Relaxed surfaces of Mn2VGe (Fm-3m)

Miller indices refer to the conventional cell with roughly a = 5.7 Å. A slab's termination, or an adsorbate's site, needn't be the most stable one. Unless it was free, the lattice is the bulk crystal's, which may come from another functional.

A (110) slab (6 Ge, 12 Mn and 6 V atoms, net moment 9.4 μB), relaxed in PBEsol:
24
Lattice="4.0227 0 0 0 5.6889 0 0 0 24.6167" pbc="T T F"
Ge 0 2.844 7.024
V 0 0 7.32
Mn 2.011 1.464 7.359
Mn 2.011 4.225 7.359
Mn 0 1.428 9.232
Mn 0 4.261 9.232
Ge 2.011 0 9.337
V 2.011 2.844 9.339
V 0 0 11.3
Mn 2.011 1.426 11.314
Ge 0 2.844 11.288
Mn 2.011 4.263 11.314
Ge 2.011 0 13.329
Mn 0 1.419 13.303
V 2.011 2.844 13.317
Mn 0 4.27 13.303
V 0 0 15.278
Ge 0 2.844 15.28
Mn 2.011 1.417 15.385
Mn 2.011 4.272 15.385
Mn 0 1.38 17.258
V 2.011 2.844 17.297
Mn 0 4.309 17.258
Ge 2.011 0 17.592

A (100) slab (4 Ge, 8 Mn and 4 V atoms, net moment 8.3 μB), relaxed in PBEsol with the first 8 atoms held:
16
Lattice="4.0227 0 0 0 4.0227 0 0 0 24.5156" pbc="T T F"
Mn 2.011 0 10.124
Mn 0 2.011 10.124
V 0 0 11.547
Ge 2.011 2.011 11.547
Mn 2.011 0 12.969
Mn 0 2.011 12.969
Ge 0 0 14.391
V 2.011 2.011 14.391
Mn 2.011 0 7.116
Mn 0 2.011 7.116
Ge 0 0 8.683
V 2.011 2.011 8.718
Mn 2.011 0 15.861
Mn 0 2.011 15.861
V 0 0 17.125
Ge 2.011 2.011 17.301

A (531) slab (11 Ge, 22 Mn and 11 V atoms, net moment 22.5 μB), relaxed in PBEsol with the first 16 atoms held:
44
Lattice="6.9675 0 0 -1.1612 6.87 0 0 0 24.8972" pbc="T T F"
Ge 2.322 2.748 10.646
Mn 1.161 4.907 10.886
V 1.161 0.196 11.126
Mn 0 2.355 11.367
Ge 5.806 4.515 11.607
Mn 4.645 6.674 11.848
V 4.645 1.963 12.088
Mn 3.484 4.122 12.328
Ge 2.322 6.281 12.569
Mn 2.322 1.57 12.809
V 1.161 3.729 13.05
Mn 0 5.889 13.29
Ge 0 1.178 13.53
Mn 5.806 3.337 13.771
V 4.645 5.496 14.011
Mn 4.645 0.785 14.252
Mn 5.986 1.964 7.414
V -1.119 6.646 7.463
Ge 4.733 4.151 7.655
Mn 3.624 6.364 8.045
V 3.544 1.665 8.321
Mn 2.388 3.853 8.463
Ge 1.227 6.025 8.611
Mn 1.207 1.362 8.87
V 0.002 3.545 9.216
Mn 5.836 5.693 9.426
Ge 5.845 0.987 9.711
Mn 4.653 3.119 9.912
V 3.491 5.272 10.2
Mn 3.492 0.582 10.361
Ge 3.494 2.952 14.472
Mn 2.311 5.122 14.775
V 2.319 0.427 14.932
Mn 1.155 2.595 15.195
Ge -0.056 4.729 15.437
Mn 6.931 0.008 15.748
V 5.791 2.149 15.93
Mn 4.577 4.338 16.238
Ge 3.474 6.551 16.582
Mn 3.42 1.852 16.673
V 2.201 4.006 16.801
Mn 1.048 6.237 17.078
Ge 1.046 1.539 17.421
Mn -0.224 3.719 17.742

A (211) slab (9 Ge, 18 Mn and 9 V atoms, net moment 18.7 μB), relaxed in PBEsol:
36
Lattice="4.0227 0 0 0 9.8535 0 0 0 23.8499" pbc="T T F"
Mn 2.011 1.071 7.141
Ge 2.011 8.443 7.241
V 2.011 3.485 7.403
Mn 2.011 6.015 7.429
Mn 0 2.494 8.336
Ge 0 4.988 8.345
V 0 0.035 8.439
Mn 0 7.453 8.409
Mn 2.011 4.119 9.526
Ge 2.011 1.632 9.577
Mn 2.011 9.036 9.628
V 2.011 6.606 9.682
Mn 0 0.812 10.729
V 0 3.291 10.747
Mn 0 5.734 10.759
Ge 0 8.202 10.792
V 2.011 0 11.925
Mn 2.011 2.474 11.871
Ge 2.011 4.927 11.925
Mn 2.011 7.379 11.979
Ge 0 1.652 13.058
Mn 0 4.119 13.091
V 0 6.562 13.103
Mn 0 9.041 13.121
Mn 2.011 0.818 14.222
V 2.011 3.248 14.168
Mn 2.011 5.735 14.324
Ge 2.011 8.222 14.272
Mn 0 2.401 15.441
V 0 9.819 15.411
Ge 0 4.865 15.505
Mn 0 7.359 15.514
Mn 2.011 3.839 16.421
V 2.011 6.369 16.447
Ge 2.011 1.41 16.609
Mn 2.011 8.783 16.709

A (210) slab (18 Ge, 36 Mn and 18 V atoms, net moment 32.7 μB), relaxed in PBEsol:
72
Lattice="5.6889 0 0 0 12.7208 0 0 0 26.0087" pbc="T T F"
Mn 1.462 2.142 7.23
Mn 4.227 2.142 7.23
Ge 2.844 0.075 7.749
Ge 0 6.404 7.899
V 0 0.134 8.041
V 2.844 6.349 8.014
Mn 1.485 4.523 8.488
Mn 4.204 4.523 8.488
Mn 1.437 10.925 8.585
Mn 4.252 10.925 8.585
Ge 2.844 8.943 9.047
Ge 0 2.622 9.202
V 0 8.908 9.194
V 2.844 2.545 9.252
Mn 1.416 0.651 9.817
Mn 4.273 0.651 9.817
Mn 1.453 7.003 9.788
Mn 4.236 7.003 9.788
V 0 5.087 10.447
Ge 2.844 5.074 10.493
Ge 0 11.452 10.507
V 2.844 11.469 10.504
Mn 1.417 9.525 11.038
Mn 4.272 9.525 11.038
Mn 1.419 3.175 11.105
Mn 4.27 3.175 11.105
Ge 0 7.623 11.715
V 2.844 7.652 11.714
V 0 1.277 11.764
Ge 2.844 1.27 11.765
Mn 1.415 5.726 12.349
Mn 4.274 5.726 12.349
Mn 1.423 12.079 12.39
Mn 4.266 12.079 12.39
Ge 0 3.816 13.004
V 2.844 3.816 13.004
V 0 10.177 13.004
Ge 2.844 10.177 13.004
Mn 1.423 8.275 13.619
Mn 4.266 8.275 13.619
Mn 1.415 1.906 13.66
Mn 4.274 1.906 13.66
V 0 6.356 14.244
Ge 2.844 6.362 14.244
Ge 0 0.01 14.294
V 2.844 12.701 14.295
Mn 1.419 4.457 14.904
Mn 4.27 4.457 14.904
Mn 1.417 10.828 14.971
Mn 4.272 10.828 14.971
Ge 2.844 2.558 15.515
Ge 0 8.902 15.502
V 2.844 8.884 15.505
V 0 2.545 15.561
Mn 1.453 0.63 16.221
Mn 4.236 0.63 16.221
Mn 1.416 6.981 16.191
Mn 4.273 6.981 16.191
Ge 0 5.01 16.807
V 2.844 5.088 16.757
V 0 11.445 16.815
Ge 2.844 11.411 16.961
Mn 1.437 9.429 17.424
Mn 4.252 9.429 17.424
Mn 1.485 3.11 17.52
Mn 4.204 3.11 17.52
V 2.844 1.284 17.994
V 0 7.499 17.967
Ge 0 1.229 18.11
Ge 2.844 7.558 18.26
Mn 1.462 5.491 18.778
Mn 4.227 5.491 18.778

A (531) slab (11 Ge, 22 Mn and 11 V atoms, net moment 20.5 μB), relaxed in PBEsol with the first 16 atoms held:
44
Lattice="6.9675 0 0 -1.1612 6.87 0 0 0 24.8972" pbc="T T F"
V 0 3.533 10.646
Mn 5.806 5.692 10.886
Ge 5.806 0.981 11.126
Mn 4.645 3.141 11.367
V 3.484 5.3 11.607
Mn 3.484 0.589 11.848
Ge 2.322 2.748 12.088
Mn 1.161 4.907 12.328
V 1.161 0.196 12.569
Mn 0 2.355 12.809
Ge 5.806 4.515 13.05
Mn 4.645 6.674 13.29
V 4.645 1.963 13.53
Mn 3.484 4.122 13.771
Ge 2.322 6.281 14.011
Mn 2.322 1.57 14.252
Ge 4.662 0.699 7.365
Mn 3.48 2.813 7.671
V 2.383 5.044 7.874
Ge 1.095 2.494 8.04
Mn 2.341 0.344 8.054
Mn 0.078 4.712 8.475
V 0.006 0.017 8.737
Mn 5.827 2.171 8.937
Ge 4.708 4.345 9.128
Mn 3.484 6.438 9.483
V 3.497 1.734 9.742
Mn 2.341 3.918 9.866
Ge 1.156 6.082 10.211
Mn 1.154 1.377 10.36
V 1.165 3.746 14.464
Mn 0.012 5.897 14.748
Ge -0.025 1.183 14.945
Mn 5.769 3.356 15.281
V 4.649 5.551 15.368
Mn 4.599 0.782 15.788
Ge 3.402 2.936 16.04
Mn 2.27 5.149 16.196
V 2.259 0.437 16.346
Mn 1.03 2.661 16.624
Ge -0.005 4.889 17.105
Mn 6.788 0.173 17.203
V 5.74 2.442 17.262
Mn 4.501 4.651 17.523
